Relaxed structures from a DFT study of these cases:
- solid Mn(C5H4tBu)2; molecular crystal, 2 formula units per primitive cell
- gaseous Mn(C5H4tBu)2; 2 formula units per primitive cell

They can include metastable forms, forms that only their symmetry keeps from distorting, and reference structures, such as a clean host or a free molecule. Many lattices were held, and may come from another functional.

The crystal (MnC18H26, net moment 2 μB), relaxed in rev-vdW-DF2 with the lattice free:
{"group": "P2_1/c", "cell": {"a": 6.009, "b": 11.016, "c": 12.454, "beta": 113.65}, "sites": [["C", "4e", 0.0355, 0.1749, 0.946], ["C", "4e", 0.0609, 0.5995, 0.6562], ["C", "4e", 0.1355, 0.6736, 0.5], ["C", "4e", 0.2896, 0.5519, 0.6668], ["C", "4e", 0.3176, 0.1031, 0.3207], ["C", "4e", 0.3343, 0.5972, 0.5699], ["C", "4e", 0.3627, 0.056, 0.6402], ["C", "4e", 0.3969, 0.6144, 0.2796], ["C", "4e", 0.4585, 0.0279, 0.2649], ["H", "4e", 0.0268, 0.0812, 0.7841], ["H", "4e", 0.1213, 0.7236, 0.422], ["H", "4e", 0.1843, 0.1632, 0.2557], ["H", "4e", 0.2036, 0.2267, 0.9745], ["H", "4e", 0.2194, 0.0452, 0.3595], ["H", "4e", 0.2306, 0.0012, 0.5687], ["H", "4e", 0.2617, 0.1146, 0.6769], ["H", "4e", 0.2711, 0.6693, 0.2066], ["H", "4e", 0.2893, 0.5651, 0.3192], ["H", "4e", 0.4457, 0.1602, 0.3911], ["H", "4e", 0.4608, 0.1151, 0.6025], ["H", "4e", 0.4798, 0.1766, 0.1539], ["H", "4e", 0.4937, 0.5775, 0.5519], ["Mn", "2a", 0, 0, 0]]}

A free molecule (18 C, 26 H and 1 Mn atoms, net moment 1 μB), relaxed in rev-vdW-DF2:
45
pbc="F F F"
H 1.482 -0.051 2.835
H 2.484 -1.185 3.784
H 3.143 -0.438 2.314
H 3.673 -2.691 1.282
H 3.125 -3.454 2.802
H 2.438 -3.974 1.237
H 0.106 -3.546 2.167
H -0.329 -1.934 2.791
H 0.801 -2.978 3.701
H -0.644 0.871 -3.235
H -1.437 2.282 -3.991
H -2.42 1.016 -3.224
H -0.047 3.823 -0.9
H 0.782 2.526 -1.801
H -0.058 3.838 -2.676
H -3.554 2.753 -1.747
H -2.603 4.026 -2.563
H -2.578 3.888 -0.782
H 1.561 0.174 -2.305
H -0.232 -1.869 -2.462
H -0.98 0.461 2.571
H -2.597 -1.224 1.171
H 2.592 0.183 0.174
H -0.261 -3.12 -0.05
H -0.203 2.429 0.917
H -2.813 -0.241 -1.354
C 2.23 -0.856 2.765
C 2.799 -3.105 1.809
C 0.493 -2.659 2.692
C -1.479 1.582 -3.142
C -0.103 3.181 -1.793
C -2.607 3.314 -1.721
C 1.688 -2.04 1.949
C -1.399 2.356 -1.817
C 1.307 -0.524 -1.51
C 0.355 -1.593 -1.589
C -1.27 0.564 1.527
C -2.112 -0.328 0.786
C 1.875 -0.543 -0.205
C 0.348 -2.257 -0.311
C -0.887 1.623 0.656
C -2.23 0.2 -0.548
C 1.294 -1.604 0.551
C -1.467 1.414 -0.63
Mn -0.265 -0.29 -0.121

A free molecule (18 C, 26 H and 1 Mn atoms, net moment 1 μB), relaxed in rev-vdW-DF2:
45
pbc="F F F"
H -1.144 0.006 2.744
H -2.739 -0.613 3.261
H -1.302 -1.654 3.372
H -2.466 -3.445 1.968
H -3.921 -2.41 1.91
H -3.192 -3.02 0.398
H -3.106 -0.614 -0.446
H -2.207 0.624 0.473
H -3.752 -0.016 1.097
H -0.752 3.029 -0.695
H -1.115 1.456 -1.456
H -0.869 2.908 -2.464
H 2.29 1.036 -3.08
H 0.689 0.278 -2.879
H 0.859 1.79 -3.817
H 1.591 4.022 -0.871
H 1.423 3.973 -2.649
H 2.834 3.214 -1.859
H 2.263 -3.194 0.375
H 1.265 -2.288 -2
H 3.65 -0.507 1.374
H 1.582 0.507 2.842
H 0.444 -2.632 2.296
H -1.157 -1.193 -1.505
H 3.302 0.288 -1.188
H 0 1.917 1.163
C -1.794 -0.882 2.761
C -2.968 -2.641 1.407
C -2.825 -0.282 0.565
C -0.529 2.382 -1.557
C 1.219 1.242 -2.931
C 1.753 3.401 -1.766
C -2.077 -1.381 1.335
C 0.971 2.073 -1.662
C 1.31 -2.691 0.224
C 0.784 -2.215 -1.026
C 2.828 0.101 1
C 1.74 0.635 1.772
C 0.335 -2.409 1.236
C -0.507 -1.653 -0.763
C 2.65 0.54 -0.353
C 0.915 1.398 0.884
C -0.793 -1.774 0.63
C 1.474 1.347 -0.428
Mn 1.043 -0.653 0.309
